Relaxed structures: Pnma MoO3(100) on Pm-3m TlCl(100)

2 cells of MoO3(100) on 2 of TlCl(100), with [01-1] along [011]; the film is strained by +3.0% and −2.7% in the plane and −0.5% along its normal. The learned potential PET-MAD placed the film on the substrate, for up to three pairs of terminations. DFT then relaxed up to 6 Å on each side of the interface, with the rest of the substrate held and the rest of the film rigid, and the same atoms of each slab alone.

The interface (10 Cl, 12 Mo, 36 O and 10 Tl atoms), relaxed in r2SCAN+rVV10:
68
Lattice="3.7962 3.7962 0 -3.7962 3.7962 0 0 0 53.76" pbc="T T F"
Tl -3.793 3.794 6.817
Cl -1.891 1.905 8.31
Cl -1.9 5.69 8.309
Tl 0 3.799 9.997
Tl 3.794 3.797 10.532
Cl -1.898 1.898 12.207
Cl 1.898 1.898 12.207
Tl 0 0 14.105
Tl 0 3.796 14.105
Cl -1.898 1.898 16.003
Cl 1.898 1.898 16.003
Tl 0 0 17.902
Tl 0 3.796 17.902
Cl -1.899 1.902 19.734
Cl 1.896 1.902 19.734
Tl -0.003 3.802 21.528
Tl -0.004 0.008 21.993
Cl -1.901 1.908 23.56
Cl 1.894 1.907 23.56
Tl -0.005 3.811 25.169
O -1.879 1.914 27.022
O 1.924 1.932 27.021
Mo 1.825 1.929 28.696
Mo 1.824 5.723 28.697
O 0.048 1.924 28.935
O 0.048 5.709 28.941
O -1.816 3.818 29.168
O 1.982 3.818 29.176
O -1.802 1.922 31.06
O -1.793 5.717 31.055
O -3.644 3.813 31.264
O 0.152 3.823 31.265
Mo -1.589 3.822 31.536
Mo 2.207 3.821 31.535
O -1.703 3.824 33.2
O 2.093 3.824 33.2
O 0.189 1.919 33.799
O 0.189 5.715 33.799
Mo 0.299 1.919 35.469
Mo 0.299 5.715 35.469
O -1.754 2.023 35.731
O -1.754 5.819 35.731
O -3.705 3.879 35.951
O 0.092 3.879 35.951
O 0.067 1.975 37.833
O 0.067 5.771 37.833
O -1.885 3.84 38.055
O 1.911 3.84 38.055
Mo -0.142 3.913 38.316
Mo 3.654 3.913 38.316
O -0.032 0.118 39.984
O -0.032 3.914 39.984
O -1.94 2.013 40.563
O 1.856 2.013 40.563
Mo 1.749 2.014 42.23
Mo 1.749 5.81 42.23
O 0.004 2.006 42.504
O 0.004 5.802 42.504
O -1.847 3.906 42.702
O 1.949 3.906 42.702
O -1.851 2.011 44.605
O 1.946 2.011 44.605
O 0.101 0.123 44.824
O 0.101 3.919 44.824
Mo -1.65 3.88 45.091
Mo 2.146 3.88 45.091
O -1.76 3.884 46.752
O 2.036 3.884 46.752

The strained slab of Pnma MoO3(100) alone (12 Mo and 36 O atoms), relaxed in r2SCAN+rVV10:
48
Lattice="3.7962 3.7962 0 -3.7962 3.7962 0 0 0 33.6" pbc="T T F"
O -1.896 1.911 7.001
O 1.899 1.912 7.001
Mo 1.792 1.907 8.662
Mo 1.792 5.703 8.663
O 0.045 1.988 8.932
O 0.045 5.786 8.933
O -1.799 3.863 9.142
O 1.999 3.863 9.142
O -1.786 1.962 11.04
O -1.786 5.759 11.04
O -3.629 3.879 11.245
O 0.167 3.879 11.245
Mo -1.576 3.799 11.517
Mo 2.22 3.799 11.517
O -1.685 3.809 13.182
O 2.111 3.809 13.182
O 0.208 1.904 13.781
O 0.208 5.7 13.781
Mo 0.318 1.905 15.45
Mo 0.318 5.701 15.45
O -1.736 2.009 15.713
O -1.736 5.805 15.713
O -3.686 3.865 15.933
O 0.11 3.865 15.933
O 0.086 1.961 17.814
O 0.086 5.757 17.814
O -1.866 3.825 18.037
O 1.93 3.825 18.037
Mo -0.124 3.899 18.298
Mo 3.673 3.899 18.298
O -0.014 0.103 19.966
O -0.014 3.899 19.966
O -1.922 1.998 20.545
O 1.874 1.998 20.545
Mo 1.767 1.999 22.211
Mo 1.767 5.796 22.211
O 0.022 1.992 22.485
O 0.022 5.788 22.485
O -1.829 3.891 22.683
O 1.967 3.891 22.683
O -1.832 1.997 24.587
O 1.964 1.997 24.587
O -3.676 3.905 24.805
O 0.12 3.905 24.805
Mo -1.632 3.865 25.073
Mo 2.165 3.865 25.073
O -1.742 3.87 26.733
O 2.054 3.87 26.733
